Relaxed structures from a DFT study of a vacancy on an inner site of N in free-standing monolayer WSi2N4

They can include metastable forms and reference structures, such as a clean host or a free molecule. Learned potentials proposed many of the starting structures, and made any amorphous part.

A slab (N143Si72W36, charge -1), relaxed in HSE06:
251
Lattice="17.3367 0 0 -8.6683 15.014 0 0 0 23" pbc="T T F"
N 1.447 0.833 7.514
N 4.334 0.834 7.536
N 7.223 0.835 7.538
N 10.114 0.835 7.539
N 13.002 0.834 7.536
N 15.889 0.833 7.514
N 0 3.34 7.514
N 2.89 3.337 7.53
N 5.778 3.337 7.539
N 8.668 3.337 7.538
N 11.558 3.337 7.539
N 14.446 3.337 7.531
N -1.445 5.839 7.536
N 1.445 5.839 7.536
N 4.334 5.838 7.539
N 7.224 5.839 7.538
N 10.113 5.839 7.538
N 13.002 5.838 7.539
N -2.89 8.34 7.539
N 0 8.34 7.539
N 2.89 8.34 7.539
N 5.779 8.341 7.538
N 8.668 8.341 7.538
N 11.557 8.341 7.538
N -4.335 10.844 7.539
N -1.445 10.843 7.539
N 1.445 10.843 7.538
N 4.335 10.844 7.539
N 7.224 10.844 7.539
N 10.112 10.844 7.539
N -5.779 13.345 7.536
N -2.891 13.346 7.539
N 0 13.346 7.538
N 2.89 13.346 7.539
N 5.779 13.345 7.536
N 8.668 13.345 7.531
Si 0 1.668 8.012
Si 2.886 1.668 8.028
Si 5.778 1.669 8.04
Si 8.668 1.669 8.039
Si 11.559 1.669 8.04
Si 14.45 1.668 8.028
Si -1.443 4.168 8.028
Si 1.443 4.168 8.028
Si 4.333 4.17 8.04
Si 7.223 4.171 8.039
Si 10.114 4.171 8.039
Si 13.004 4.17 8.041
Si -2.889 6.672 8.041
Si 0 6.671 8.041
Si 2.889 6.672 8.04
Si 5.779 6.672 8.039
Si 8.668 6.673 8.039
Si 11.558 6.672 8.039
Si -4.335 9.175 8.039
Si -1.445 9.174 8.039
Si 1.445 9.174 8.039
Si 4.334 9.175 8.039
Si 7.224 9.176 8.039
Si 10.113 9.176 8.039
Si -5.78 11.678 8.041
Si -2.89 11.678 8.039
Si 0 11.678 8.039
Si 2.89 11.678 8.039
Si 5.78 11.679 8.04
Si 8.668 11.679 8.041
Si -7.225 14.183 8.028
Si -4.336 14.181 8.041
Si -1.446 14.18 8.039
Si 1.445 14.18 8.039
Si 4.336 14.181 8.041
Si 7.224 14.183 8.028
N 0 1.668 9.733
N 2.875 1.676 9.759
N 5.774 1.669 9.769
N 8.668 1.668 9.768
N 11.563 1.669 9.77
N 14.462 1.676 9.759
N -1.444 4.154 9.759
N 1.444 4.154 9.759
N 4.329 4.168 9.77
N 7.222 4.171 9.769
N 10.115 4.171 9.769
N 13.007 4.168 9.771
N -2.887 6.668 9.77
N 0 6.665 9.77
N 2.887 6.668 9.769
N 5.778 6.672 9.769
N 8.668 6.673 9.769
N 11.559 6.671 9.769
N -4.334 9.175 9.769
N -1.445 9.173 9.769
N 1.445 9.173 9.769
N 4.334 9.175 9.768
N 7.224 9.177 9.769
N 10.112 9.177 9.769
N -5.782 11.682 9.77
N -2.891 11.679 9.769
N 0 11.678 9.769
N 2.891 11.679 9.769
N 5.782 11.682 9.77
N 8.668 11.683 9.771
N -7.237 14.189 9.759
N -4.341 14.184 9.77
N -1.447 14.181 9.769
N 1.446 14.181 9.769
N 4.341 14.184 9.77
N 7.237 14.189 9.759
W 0 0.026 10.989
W 2.872 0.01 11.013
W 5.773 0.002 11.011
W 8.668 0.001 11.011
W 11.563 0.002 11.011
W 14.465 0.01 11.013
W -1.423 2.49 10.989
W 1.423 2.49 10.989
W 4.323 2.502 11.014
W 7.221 2.502 11.01
W 10.116 2.502 11.01
W 13.014 2.502 11.015
W -2.883 4.995 11.015
W 0 4.984 11.013
W 2.883 4.995 11.014
W 5.775 5.002 11.012
W 8.668 5.004 11.011
W 11.562 5.002 11.012
W -4.333 7.505 11.011
W -1.444 7.501 11.011
W 1.444 7.501 11.011
W 4.332 7.505 11.01
W 7.223 7.507 11.011
W 10.113 7.507 11.011
W -5.78 10.012 11.011
W -2.89 10.009 11.011
W 0 10.008 11.011
W 2.89 10.009 11.011
W 5.78 10.012 11.01
W 8.668 10.014 11.012
W -7.229 12.522 11.015
W -4.339 12.515 11.011
W -1.446 12.513 11.011
W 1.446 12.513 11.011
W 4.339 12.515 11.011
W 7.229 12.522 11.015
N 5.776 1.669 12.25
N 0 6.664 12.249
N 2.889 6.67 12.25
N -4.342 14.185 12.249
N 4.342 14.185 12.249
N 2.847 1.669 12.254
N 8.668 1.669 12.251
N 11.561 1.669 12.25
N 14.49 1.669 12.254
N -1.424 4.134 12.254
N 1.424 4.134 12.254
N 4.329 4.168 12.255
N 7.222 4.17 12.252
N 10.114 4.17 12.252
N 13.008 4.168 12.256
N -2.889 6.67 12.25
N 5.777 6.672 12.252
N 8.668 6.673 12.253
N 11.559 6.672 12.253
N -4.335 9.175 12.252
N -1.445 9.173 12.251
N 1.445 9.173 12.251
N 4.335 9.175 12.251
N 7.224 9.177 12.252
N 10.113 9.177 12.253
N -5.781 11.68 12.25
N -2.892 11.679 12.251
N 0 11.678 12.251
N 2.891 11.679 12.251
N 5.781 11.68 12.25
N 8.668 11.683 12.255
N -7.245 14.216 12.254
N -1.447 14.181 12.251
N 1.447 14.181 12.251
N 7.245 14.216 12.254
Si 2.828 1.655 14.007
Si 5.765 1.667 13.985
Si 8.668 1.668 13.985
Si 11.571 1.667 13.985
Si 14.508 1.655 14.007
Si -1.403 4.124 14.007
Si 1.403 4.124 14.007
Si 4.317 4.16 13.991
Si 7.219 4.168 13.986
Si 10.118 4.168 13.986
Si 13.02 4.16 13.992
Si -2.882 6.662 13.985
Si 0 6.654 13.987
Si 2.882 6.661 13.985
Si 5.775 6.67 13.986
Si 8.668 6.673 13.986
Si 11.562 6.67 13.987
Si -4.334 9.175 13.986
Si -1.444 9.17 13.986
Si 1.444 9.17 13.986
Si 4.334 9.175 13.986
Si 7.224 9.18 13.986
Si 10.113 9.18 13.987
Si -5.785 11.69 13.985
Si -2.894 11.681 13.986
Si 0 11.678 13.985
Si 2.894 11.681 13.986
Si 5.785 11.69 13.985
Si 8.668 11.698 13.992
Si -7.243 14.239 14.007
Si -4.351 14.189 13.987
Si -1.45 14.182 13.985
Si 1.45 14.182 13.985
Si 4.35 14.189 13.987
Si 7.243 14.239 14.007
N 4.326 0.841 14.466
N 7.221 0.837 14.478
N 10.116 0.837 14.478
N 13.01 0.841 14.467
N 2.881 3.332 14.484
N 5.775 3.337 14.48
N 8.668 3.337 14.48
N 11.561 3.337 14.48
N 14.455 3.331 14.484
N -1.447 5.828 14.467
N 1.447 5.828 14.466
N 4.333 5.835 14.48
N 7.223 5.838 14.481
N 10.113 5.838 14.481
N 13.004 5.835 14.48
N -2.89 8.338 14.479
N 0 8.334 14.477
N 2.89 8.337 14.478
N 5.779 8.341 14.48
N 8.668 8.342 14.481
N 11.557 8.341 14.481
N -4.338 10.845 14.479
N -1.446 10.843 14.479
N 1.446 10.843 14.479
N 4.338 10.845 14.478
N 7.226 10.846 14.48
N 10.111 10.846 14.48
N -5.789 13.349 14.467
N -2.895 13.349 14.477
N 0 13.348 14.479
N 2.895 13.349 14.477
N 5.789 13.349 14.467
N 8.668 13.356 14.484
N 1.451 0.831 14.569
N 15.886 0.831 14.569
N 0 3.343 14.569
Si 0 1.668 15.486

A slab (N143Si72W36, charge -1), relaxed in HSE06:
251
Lattice="17.3367 0 0 -8.6683 15.014 0 0 0 23" pbc="T T F"
N 4.329 0.836 8.031
N 7.221 0.834 8.024
N 10.11 0.833 8.02
N 13.001 0.834 8.02
N 15.897 0.838 8.049
N -0.001 3.33 8.049
N 2.887 3.335 8.036
N 5.777 3.336 8.024
N 8.666 3.336 8.022
N 11.555 3.336 8.019
N 14.446 3.337 8.024
N -1.445 5.84 8.02
N 1.443 5.836 8.029
N 4.333 5.839 8.024
N 7.222 5.839 8.023
N 10.112 5.839 8.021
N 13.001 5.841 8.019
N -2.89 8.344 8.02
N -0.001 8.341 8.026
N 2.888 8.341 8.023
N 5.777 8.342 8.023
N 8.667 8.342 8.023
N 11.557 8.343 8.022
N -4.335 10.846 8.023
N -1.446 10.845 8.024
N 1.443 10.844 8.024
N 4.333 10.844 8.023
N 7.223 10.844 8.023
N 10.113 10.845 8.024
N -5.782 13.349 8.03
N -2.893 13.348 8.028
N -0.002 13.346 8.024
N 2.889 13.346 8.025
N 5.78 13.348 8.028
N 8.668 13.348 8.034
N 1.438 0.838 8.053
Si 2.884 1.668 8.547
Si 5.775 1.668 8.526
Si 8.666 1.667 8.522
Si 11.557 1.667 8.519
Si 14.447 1.668 8.531
Si -1.445 4.17 8.532
Si 1.441 4.167 8.543
Si 4.331 4.169 8.527
Si 7.221 4.17 8.523
Si 10.112 4.17 8.52
Si 13.002 4.171 8.519
Si -2.889 6.674 8.519
Si -0.001 6.67 8.527
Si 2.887 6.672 8.525
Si 5.777 6.673 8.523
Si 8.667 6.673 8.522
Si 11.558 6.674 8.52
Si -4.334 9.177 8.522
Si -1.445 9.176 8.524
Si 1.443 9.175 8.524
Si 4.332 9.176 8.523
Si 7.222 9.177 8.523
Si 10.113 9.177 8.522
Si -5.78 11.681 8.525
Si -2.891 11.679 8.525
Si -0.001 11.678 8.524
Si 2.889 11.678 8.524
Si 5.778 11.68 8.524
Si 8.668 11.681 8.526
Si -7.226 14.184 8.545
Si -4.339 14.182 8.532
Si -1.447 14.18 8.525
Si 1.444 14.18 8.523
Si 4.335 14.182 8.526
Si 7.225 14.184 8.541
Si -0.001 1.669 8.587
N 11.549 1.665 10.249
N 12.996 4.175 10.248
N -2.891 6.682 10.25
N -0.004 1.67 10.319
N 2.888 1.662 10.271
N 5.781 1.666 10.256
N 8.666 1.667 10.253
N 14.434 1.659 10.254
N -1.443 4.186 10.255
N 1.44 4.173 10.269
N 4.336 4.171 10.256
N 7.223 4.17 10.253
N 10.109 4.171 10.251
N 0 6.673 10.258
N 2.889 6.678 10.255
N 5.778 6.674 10.254
N 8.667 6.673 10.252
N 11.556 6.676 10.251
N -4.334 9.178 10.253
N -1.445 9.178 10.254
N 1.444 9.177 10.255
N 4.332 9.176 10.254
N 7.222 9.175 10.253
N 10.113 9.175 10.253
N -5.776 11.676 10.256
N -2.889 11.678 10.256
N -0.001 11.678 10.255
N 2.887 11.677 10.255
N 5.774 11.675 10.254
N 8.668 11.675 10.255
N -7.218 14.183 10.27
N -4.336 14.181 10.262
N -1.445 14.179 10.256
N 1.443 14.179 10.254
N 4.333 14.18 10.257
N 7.218 14.181 10.267
W 2.886 0.002 11.511
W 5.779 -0.001 11.501
W 8.668 -0.001 11.498
W 11.555 -0.001 11.497
W 14.448 0 11.503
W 4.338 2.502 11.499
W 7.224 2.502 11.497
W 10.11 2.502 11.495
W 12.991 2.503 11.488
W 15.864 2.518 11.515
W -2.896 5.014 11.489
W 0 5.003 11.504
W 2.892 5.01 11.497
W 5.78 5.006 11.496
W 8.667 5.005 11.495
W 11.554 5.007 11.492
W -4.335 7.51 11.495
W -1.445 7.509 11.497
W 1.444 7.509 11.499
W 4.334 7.509 11.498
W 7.223 7.507 11.496
W 10.112 7.508 11.495
W -5.778 10.009 11.497
W -2.889 10.01 11.498
W 0 10.01 11.498
W 2.888 10.01 11.498
W 5.777 10.008 11.497
W 8.668 10.008 11.496
W -7.221 12.507 11.498
W -4.333 12.512 11.501
W -1.445 12.512 11.499
W 1.444 12.511 11.498
W 4.332 12.512 11.498
W 7.22 12.506 11.495
W 8.663 15.005 11.548
W 1.448 2.509 11.553
N 2.925 1.673 12.745
N 5.784 1.668 12.742
N 8.669 1.668 12.739
N 11.553 1.668 12.737
N 14.411 1.68 12.727
N -1.473 4.195 12.728
N 1.467 4.204 12.738
N 4.339 4.174 12.739
N 7.225 4.171 12.738
N 10.111 4.171 12.736
N 12.995 4.175 12.731
N -2.892 6.677 12.737
N -0.001 6.675 12.742
N 2.89 6.678 12.741
N 5.78 6.674 12.739
N 8.668 6.673 12.737
N 11.556 6.674 12.736
N -4.334 9.175 12.739
N -1.445 9.176 12.74
N 1.444 9.177 12.741
N 4.333 9.176 12.741
N 7.223 9.174 12.738
N 10.113 9.174 12.738
N -5.776 11.673 12.742
N -2.888 11.677 12.742
N 0 11.677 12.741
N 2.888 11.677 12.741
N 5.775 11.674 12.74
N 8.668 11.671 12.738
N -7.211 14.146 12.743
N 7.206 14.143 12.736
N -4.332 14.178 12.747
N -1.443 14.179 12.742
N 1.444 14.179 12.74
N 4.332 14.179 12.741
Si 0.039 1.652 13.994
Si 2.877 1.664 14.473
Si 5.775 1.666 14.476
Si 8.672 1.667 14.471
Si 11.57 1.667 14.471
Si 14.474 1.669 14.454
Si -1.432 4.148 14.456
Si 1.436 4.151 14.464
Si 4.331 4.167 14.471
Si 7.224 4.169 14.47
Si 10.116 4.169 14.468
Si 13.009 4.167 14.464
Si -2.882 6.664 14.471
Si 0.001 6.662 14.475
Si 2.884 6.665 14.475
Si 5.777 6.672 14.47
Si 8.669 6.673 14.469
Si 11.561 6.671 14.468
Si -4.332 9.173 14.471
Si -1.443 9.171 14.473
Si 1.445 9.172 14.473
Si 4.334 9.176 14.473
Si 7.224 9.177 14.47
Si 10.114 9.176 14.47
Si -5.779 11.682 14.475
Si -2.888 11.677 14.474
Si 0.002 11.677 14.473
Si 2.892 11.68 14.473
Si 5.783 11.687 14.474
Si 8.67 11.683 14.471
Si -7.226 14.193 14.472
Si -4.337 14.182 14.48
Si -1.444 14.179 14.474
Si 1.45 14.18 14.472
Si 4.345 14.185 14.474
Si 7.238 14.199 14.461
N 15.946 0.864 14.833
N 0.001 3.279 14.838
N 1.421 0.848 14.878
N 4.336 0.834 14.981
N 7.227 0.834 14.971
N 10.119 0.835 14.969
N 13.016 0.838 14.97
N 2.893 3.336 14.969
N 5.781 3.337 14.97
N 8.67 3.336 14.968
N 11.56 3.337 14.965
N 14.448 3.336 14.959
N -1.441 5.827 14.971
N 1.443 5.829 14.977
N 4.335 5.838 14.97
N 7.224 5.839 14.968
N 10.114 5.838 14.966
N 13.003 5.837 14.965
N -2.887 8.336 14.969
N 0.001 8.337 14.971
N 2.89 8.339 14.971
N 5.779 8.341 14.969
N 8.669 8.341 14.967
N 11.559 8.34 14.968
N -4.333 10.841 14.971
N -1.443 10.841 14.972
N 1.447 10.843 14.971
N 4.337 10.845 14.971
N 7.225 10.843 14.969
N 10.114 10.842 14.969
N -5.778 13.345 14.98
N -2.887 13.344 14.974
N 0.003 13.345 14.971
N 2.894 13.347 14.971
N 8.67 13.344 14.967
N 5.787 13.353 14.976

A slab (N143Si72W36, charge -2, net moment 1 μB), relaxed in r2SCAN+rVV10:
251
Lattice="17.354 0 0 -8.677 15.029 0 0 0 23" pbc="T T F"
N 4.337 0.836 8.011
N 7.233 0.833 8.004
N 10.124 0.833 8.006
N 13.019 0.836 8.014
N 0.002 3.332 8.05
N 2.892 3.34 8.021
N 5.786 3.339 8.004
N 8.678 3.338 8.005
N 11.57 3.339 8.007
N 14.465 3.339 8.022
N -1.445 5.842 8.012
N 1.446 5.844 8.01
N 4.339 5.847 8.004
N 7.231 5.845 8.006
N 10.124 5.845 8.006
N 13.016 5.845 8.007
N 0 8.349 8.01
N -2.892 8.35 8.007
N 2.892 8.352 8.005
N 5.784 8.352 8.006
N 8.677 8.351 8.007
N 11.57 8.351 8.006
N -4.338 10.856 8.007
N -1.446 10.855 8.009
N 1.446 10.855 8.008
N 4.338 10.857 8.007
N 7.231 10.857 8.008
N 10.123 10.856 8.008
N -5.787 13.363 8.013
N -2.893 13.36 8.01
N 0.001 13.358 8.008
N 2.894 13.36 8.011
N 5.788 13.363 8.015
N 8.678 13.364 8.023
N 1.44 0.842 8.05
N 15.918 0.842 8.052
Si 2.89 1.671 8.542
Si 5.784 1.668 8.512
Si 8.678 1.668 8.512
Si 11.573 1.668 8.516
Si 14.467 1.671 8.542
Si -1.442 4.171 8.547
Si 1.445 4.173 8.544
Si 4.337 4.174 8.514
Si 7.231 4.173 8.511
Si 10.125 4.173 8.512
Si 13.02 4.173 8.517
Si -2.889 6.677 8.514
Si 0.001 6.675 8.521
Si 2.89 6.679 8.512
Si 5.783 6.681 8.511
Si 8.678 6.68 8.512
Si 11.572 6.679 8.513
Si -4.337 9.186 8.513
Si -1.446 9.183 8.515
Si 1.446 9.184 8.515
Si 4.337 9.187 8.513
Si 7.23 9.188 8.513
Si 10.124 9.188 8.513
Si -5.785 11.695 8.516
Si -2.893 11.691 8.515
Si 0 11.689 8.515
Si 2.893 11.691 8.516
Si 5.785 11.694 8.517
Si 8.677 11.696 8.518
Si -7.232 14.201 8.546
Si -4.342 14.197 8.521
Si -1.447 14.194 8.514
Si 1.447 14.194 8.515
Si 4.342 14.197 8.522
Si 7.234 14.201 8.543
Si 0.003 1.673 8.608
N 5.797 1.665 10.239
N 8.678 1.666 10.241
N 11.561 1.665 10.243
N 4.348 4.18 10.239
N 7.236 4.175 10.239
N 10.122 4.174 10.24
N 13.011 4.176 10.242
N -2.893 6.686 10.242
N 0 6.681 10.248
N 2.894 6.691 10.239
N 5.787 6.684 10.239
N 8.678 6.681 10.24
N 11.569 6.682 10.241
N -4.337 9.186 10.242
N -1.446 9.187 10.244
N 1.445 9.188 10.243
N 4.337 9.188 10.241
N 7.23 9.185 10.241
N 10.124 9.184 10.241
N -5.78 11.688 10.243
N -2.89 11.688 10.244
N 0 11.689 10.244
N 2.889 11.689 10.244
N 5.778 11.687 10.244
N 8.676 11.688 10.244
N -4.336 14.192 10.249
N -1.443 14.191 10.243
N 1.444 14.191 10.244
N 4.333 14.191 10.25
N 0.004 1.674 10.338
N 2.911 1.654 10.26
N 14.45 1.659 10.262
N -1.438 4.185 10.262
N 1.44 4.196 10.26
N -7.223 14.198 10.263
N 7.221 14.194 10.262
W 2.898 0.004 11.508
W 4.356 2.505 11.489
W 7.236 2.504 11.493
W 10.12 2.503 11.494
W 13.003 2.503 11.496
W -2.896 5.014 11.491
W 0.003 5.009 11.506
W 2.901 5.022 11.488
W 5.79 5.013 11.49
W 8.678 5.01 11.491
W 11.567 5.011 11.492
W -4.339 7.516 11.494
W -1.446 7.516 11.497
W 1.445 7.518 11.496
W 4.34 7.519 11.493
W 7.232 7.516 11.492
W 10.123 7.515 11.492
W -5.783 10.019 11.494
W -2.892 10.02 11.496
W -0.001 10.02 11.497
W 2.891 10.02 11.496
W 5.783 10.019 11.495
W 8.677 10.019 11.493
W -7.229 12.522 11.494
W -4.336 12.524 11.498
W -1.446 12.523 11.497
W 1.444 12.523 11.498
W 4.334 12.523 11.5
W 7.225 12.519 11.497
W -2.888 15.026 11.497
W 0 15.027 11.496
W 2.887 15.025 11.499
W 5.776 15.027 11.511
W 1.48 2.513 11.565
W 15.882 2.488 11.566
W 8.659 15.024 11.567
N 2.967 1.672 12.743
N 5.797 1.668 12.746
N 8.677 1.668 12.747
N 11.558 1.668 12.749
N -1.48 4.21 12.741
N 1.486 4.23 12.739
N 4.351 4.182 12.739
N 7.235 4.176 12.742
N 10.121 4.175 12.743
N 13.006 4.18 12.743
N -2.896 6.685 12.746
N 2.897 6.689 12.745
N 5.788 6.682 12.742
N 8.677 6.68 12.742
N 11.567 6.681 12.743
N -4.339 9.185 12.746
N -1.447 9.186 12.749
N 1.445 9.187 12.749
N 4.338 9.185 12.747
N 7.23 9.183 12.744
N 10.123 9.183 12.743
N -5.782 11.685 12.747
N -2.89 11.687 12.749
N -0.001 11.688 12.75
N 5.779 11.683 12.749
N 8.677 11.681 12.744
N -7.218 14.152 12.746
N -1.444 14.191 12.749
N 14.399 1.667 12.754
N 0 6.685 12.752
N 2.888 11.687 12.75
N 7.205 14.149 12.755
N -4.332 14.19 12.753
N 1.442 14.191 12.75
N 4.328 14.188 12.757
Si 0.03 1.705 13.789
Si 2.855 1.664 14.464
Si 5.771 1.665 14.48
Si 8.676 1.667 14.478
Si 11.581 1.665 14.483
Si 14.501 1.657 14.483
Si -1.432 4.147 14.468
Si 1.428 4.146 14.46
Si 4.328 4.168 14.47
Si 7.227 4.171 14.473
Si 10.125 4.171 14.474
Si 13.024 4.166 14.475
Si -2.886 6.67 14.479
Si 0 6.664 14.485
Si 2.883 6.67 14.479
Si 5.78 6.677 14.473
Si 8.676 6.679 14.473
Si 11.572 6.677 14.474
Si -4.338 9.184 14.477
Si -1.446 9.18 14.48
Si 1.444 9.18 14.481
Si 4.336 9.184 14.478
Si 7.229 9.188 14.475
Si 10.123 9.188 14.474
Si -5.79 11.7 14.48
Si -2.896 11.691 14.481
Si -0.002 11.688 14.481
Si 2.892 11.69 14.482
Si 5.787 11.701 14.483
Si 8.675 11.701 14.477
Si -7.246 14.223 14.476
Si -4.351 14.201 14.487
Si -1.451 14.193 14.481
Si 1.447 14.193 14.482
Si 4.347 14.199 14.492
Si 7.24 14.232 14.487
N 1.401 0.854 14.843
N -0.004 3.296 14.835
N 15.951 0.858 14.87
N 4.332 0.836 14.991
N 7.229 0.834 14.981
N 10.122 0.834 14.982
N 13.016 0.834 14.996
N 2.894 3.339 14.969
N 5.784 3.34 14.976
N 8.676 3.339 14.977
N 11.568 3.339 14.978
N 14.457 3.338 14.975
N -1.448 5.838 14.986
N 1.445 5.838 14.988
N 4.338 5.843 14.975
N 7.23 5.844 14.975
N 10.122 5.844 14.976
N 13.014 5.843 14.977
N -2.894 8.347 14.98
N -0.001 8.347 14.984
N 2.891 8.347 14.981
N 5.784 8.348 14.977
N 8.676 8.349 14.976
N 11.568 8.348 14.977
N -4.341 10.854 14.981
N -1.448 10.853 14.983
N 1.444 10.852 14.984
N 4.338 10.853 14.982
N 7.23 10.853 14.978
N 10.121 10.853 14.978
N -5.79 13.36 14.988
N -2.894 13.358 14.984
N -0.002 13.358 14.984
N 2.89 13.357 14.987
N 5.785 13.359 14.995
N 8.674 13.355 14.978

A slab (N143Si72W36, charge -2, net moment 1 μB), relaxed in HSE06:
251
Lattice="17.3367 0 0 -8.6683 15.014 0 0 0 23" pbc="T T F"
N 4.333 0.835 8.02
N 7.226 0.832 8.013
N 10.114 0.832 8.015
N 13.006 0.835 8.023
N 2.889 3.337 8.031
N 5.781 3.336 8.013
N 8.67 3.335 8.014
N 11.559 3.336 8.016
N 14.45 3.336 8.032
N -1.443 5.836 8.021
N 1.445 5.838 8.019
N 4.335 5.841 8.013
N 7.224 5.839 8.014
N 10.114 5.839 8.015
N 13.004 5.839 8.016
N -2.888 8.342 8.016
N 0 8.34 8.02
N 2.889 8.344 8.014
N 5.779 8.344 8.014
N 8.669 8.343 8.015
N 11.559 8.343 8.015
N -4.334 10.845 8.016
N -1.444 10.844 8.018
N 1.445 10.844 8.017
N 4.334 10.846 8.016
N 7.224 10.846 8.017
N 10.114 10.846 8.017
N -5.781 13.35 8.022
N -2.89 13.347 8.02
N 0.001 13.345 8.017
N 2.891 13.347 8.019
N 5.782 13.35 8.023
N 8.669 13.351 8.031
N 1.438 0.842 8.059
N 15.902 0.841 8.061
N 0.002 3.329 8.059
Si 5.778 1.667 8.522
Si 8.669 1.666 8.521
Si 11.561 1.667 8.525
Si 4.333 4.17 8.524
Si 7.224 4.169 8.52
Si 10.115 4.169 8.521
Si 13.007 4.169 8.526
Si -2.885 6.671 8.524
Si 0.001 6.668 8.531
Si 2.887 6.673 8.521
Si 5.778 6.674 8.52
Si 8.669 6.674 8.521
Si 11.56 6.673 8.522
Si -4.333 9.177 8.523
Si -1.444 9.174 8.525
Si 1.444 9.175 8.524
Si 4.333 9.178 8.522
Si 7.223 9.179 8.522
Si 10.114 9.179 8.522
Si -5.779 11.683 8.525
Si -2.89 11.679 8.525
Si 0 11.677 8.524
Si 2.89 11.679 8.525
Si 5.78 11.683 8.526
Si 8.669 11.684 8.527
Si -4.337 14.183 8.531
Si -1.445 14.18 8.524
Si 1.446 14.18 8.524
Si 4.338 14.183 8.532
Si 0.003 1.672 8.618
Si 2.887 1.67 8.552
Si 14.453 1.67 8.552
Si -1.44 4.167 8.557
Si 1.443 4.169 8.555
Si -7.225 14.188 8.555
Si 7.227 14.187 8.552
N 5.792 1.664 10.248
N 8.67 1.665 10.249
N 4.344 4.176 10.247
N 7.229 4.171 10.248
N 10.111 4.17 10.249
N 2.892 6.684 10.248
N 5.782 6.677 10.248
N 8.669 6.674 10.248
N 11.557 6.676 10.249
N 4.333 9.179 10.25
N 7.223 9.176 10.249
N 10.114 9.175 10.25
N 0.004 1.672 10.345
N 2.91 1.652 10.269
N 11.549 1.663 10.251
N 14.434 1.656 10.271
N -1.436 4.182 10.272
N 1.438 4.193 10.27
N 12.997 4.173 10.251
N -2.89 6.679 10.25
N 0 6.674 10.258
N -4.333 9.177 10.251
N -1.444 9.177 10.253
N 1.444 9.179 10.252
N -5.774 11.676 10.252
N -2.887 11.677 10.253
N 0 11.677 10.253
N 2.887 11.677 10.253
N 5.773 11.675 10.252
N 8.668 11.675 10.252
N -7.214 14.183 10.271
N -4.331 14.178 10.258
N -1.442 14.177 10.252
N 1.442 14.177 10.253
N 4.329 14.177 10.258
N 7.213 14.18 10.27
W 2.896 0.003 11.509
W 14.439 -0.001 11.511
W 4.353 2.502 11.489
W 7.229 2.501 11.493
W 10.11 2.501 11.494
W 12.989 2.501 11.495
W -2.894 5.01 11.492
W 0.003 5.004 11.508
W 2.898 5.017 11.488
W 5.784 5.008 11.49
W 8.669 5.006 11.491
W 11.555 5.006 11.492
W -4.334 7.509 11.494
W -1.444 7.509 11.498
W 1.444 7.511 11.497
W 4.336 7.512 11.493
W 7.225 7.509 11.491
W 10.113 7.508 11.492
W -5.777 10.009 11.494
W -2.889 10.01 11.496
W 0 10.01 11.497
W 2.888 10.01 11.496
W 5.777 10.009 11.494
W 8.668 10.009 11.493
W -7.221 12.508 11.495
W -4.332 12.511 11.498
W -1.444 12.51 11.497
W 1.443 12.51 11.498
W 4.33 12.51 11.5
W 7.218 12.507 11.497
W -2.885 15.011 11.497
W 0 15.012 11.496
W 2.885 15.01 11.499
W 1.482 2.51 11.564
W 15.862 2.488 11.565
W 8.654 15.005 11.562
N 2.965 1.669 12.735
N 5.791 1.667 12.738
N 8.669 1.667 12.738
N 11.547 1.666 12.74
N 14.382 1.665 12.745
N -1.479 4.207 12.734
N 1.485 4.225 12.731
N 4.347 4.178 12.73
N 7.228 4.172 12.734
N 10.11 4.172 12.735
N 12.993 4.176 12.734
N -2.893 6.678 12.738
N 0 6.679 12.744
N 2.895 6.682 12.737
N 5.782 6.676 12.733
N 8.669 6.674 12.734
N 11.556 6.675 12.735
N -4.334 9.176 12.738
N -1.445 9.177 12.74
N 1.444 9.178 12.74
N 4.334 9.176 12.738
N 7.224 9.174 12.735
N 10.113 9.174 12.735
N -5.776 11.673 12.739
N -2.887 11.676 12.741
N -0.001 11.677 12.741
N 2.886 11.675 12.741
N 5.774 11.671 12.74
N 8.668 11.669 12.736
N -7.21 14.138 12.738
N 7.2 14.136 12.745
N -4.327 14.176 12.745
N -1.442 14.177 12.741
N 1.441 14.177 12.742
N 4.324 14.174 12.749
Si 0.024 1.709 13.793
Si 2.85 1.663 14.455
Si 5.764 1.664 14.471
Si 8.667 1.665 14.469
Si 11.57 1.663 14.474
Si 14.488 1.657 14.471
Si -1.431 4.143 14.458
Si 1.428 4.142 14.45
Si 4.324 4.164 14.461
Si 7.22 4.167 14.464
Si 10.115 4.167 14.465
Si 13.012 4.162 14.466
Si -2.882 6.663 14.47
Si 0 6.657 14.476
Si 2.88 6.663 14.47
Si 5.775 6.671 14.464
Si 8.668 6.672 14.464
Si 11.561 6.67 14.465
Si -4.334 9.175 14.469
Si -1.444 9.171 14.471
Si 1.443 9.171 14.472
Si 4.332 9.175 14.469
Si 7.222 9.178 14.465
Si 10.113 9.179 14.465
Si -5.784 11.689 14.472
Si -2.892 11.68 14.472
Si -0.001 11.676 14.472
Si 2.89 11.679 14.473
Si 5.782 11.689 14.473
Si 8.667 11.689 14.468
Si -7.24 14.21 14.467
Si -4.347 14.187 14.479
Si -1.449 14.179 14.472
Si 1.446 14.179 14.473
Si 4.344 14.186 14.483
Si 7.234 14.218 14.476
N 1.395 0.856 14.833
N -0.003 3.293 14.825
N 15.94 0.859 14.857
N 4.327 0.836 14.983
N 7.221 0.834 14.973
N 10.113 0.833 14.974
N 13.005 0.834 14.987
N 2.891 3.336 14.961
N 5.779 3.336 14.967
N 8.668 3.336 14.969
N 11.556 3.336 14.969
N 14.443 3.335 14.967
N -1.446 5.832 14.979
N 1.444 5.832 14.979
N 4.335 5.838 14.967
N 7.223 5.838 14.966
N 10.112 5.838 14.967
N 13.001 5.837 14.968
N -2.891 8.339 14.972
N -0.001 8.339 14.975
N 2.889 8.339 14.972
N 5.779 8.34 14.969
N 8.668 8.34 14.967
N 11.557 8.34 14.969
N -4.336 10.843 14.972
N -1.446 10.842 14.975
N 1.444 10.842 14.975
N 4.334 10.843 14.973
N 7.223 10.842 14.97
N 10.112 10.842 14.969
N -5.785 13.348 14.98
N -2.891 13.345 14.976
N -0.001 13.345 14.976
N 2.888 13.344 14.978
N 5.781 13.347 14.985
N 8.666 13.341 14.97
